Crystal record: FrGe2F5 (I4/mmm)

This crystal was modelled from FrPb2F5 (I4/mmm; itself a constructed crystal) by replacing Pb by Ge.

Structure relaxed by r2SCAN in our DFT code. Relaxed separately: the hybrid HSE06 (our DFT code), PBEsol (our DFT code) and r2SCAN+SOC (our DFT code).

Computing times, on virtual CPUs of a shared AMD EPYC server
Method | k-points | One run
r2SCAN (our DFT code) | 6×6×6 | 41 s on 1 CPU
PBEsol (our DFT code) | 6×6×6 | 22 s on 1 CPU
r2SCAN+SOC (our DFT code) | 6×6×6 | 62 s on 1 CPU
MS0 (VASP) | 6×6×6 | not given
DD-r2SCANH (VASP) | 4×4×4 | not given
HSE06 (our DFT code) | 4×4×4 | 40 s on 2 CPUs
One run is the wall time to compute the 8-atom cell from scratch, at fixed geometry with those k-points, plus any analysis of its bands, orbitals and charges, which differs between methods. One run of DD-r2SCANH (VASP) leaves out the run for its permittivity. Semilocal runs correct the energies, forces and stresses of HSE06 (our DFT code) for a coarse k-mesh, and a single run's time leaves them out.

The HSE06 k-mesh is coarse, which can put its gap about 0.05 eV off.

The crystal is tetragonal (I4/mmm). Its primitive cell in POSCAR format:
FrGe2F5
1.0
0 -4.4029 0
-4.4029 0 0
2.2014 -2.2014 -7.0991
F Ge Fr
5 2 1
Direct
0.5 0.5 0
0.6426 0.8574 0.7149
0.3574 0.1426 0.2851
0.1426 0.3574 0.7149
0.8574 0.6426 0.2851
0.345 0.655 0.31
0.655 0.345 0.69
0 0 0

Ge has 5 F at 2.20 to 2.21 Å.

Property | r2SCAN | HSE06 | PBEsol | r2SCAN+SOC
Band gap (eV) | 3.19 | 3.85 | 2.66 | 3.19
Formation energy (eV/atom) | −2.204 | −2.109 | −2.123 | −2.202
Volume per atom (Å³) | 17.20 | 18.50 | 17.36 | 17.19
Harmonic-mean electron mass (m_e) | 2.677 | n/a | n/a | 2.916
Harmonic-mean hole mass (m_e) | 0.60 | 0.55 | 0.54 | 0.60
Mean electronic permittivity | 3.52 | n/a | 3.72 | n/a
Highest TO phonon at Γ (cm⁻¹) | 253 | 245 | 237 | n/a

In r2SCAN the valence edge is mainly F p and Ge s; the conduction edge is mainly Ge p. The hybrid DD-r2SCANH in the program VASP disagrees on the band gap, giving 5.17 eV.

At 0 K, r2SCAN finds it unstable, with imaginary vibration at the zone centre (down to 339i cm⁻¹).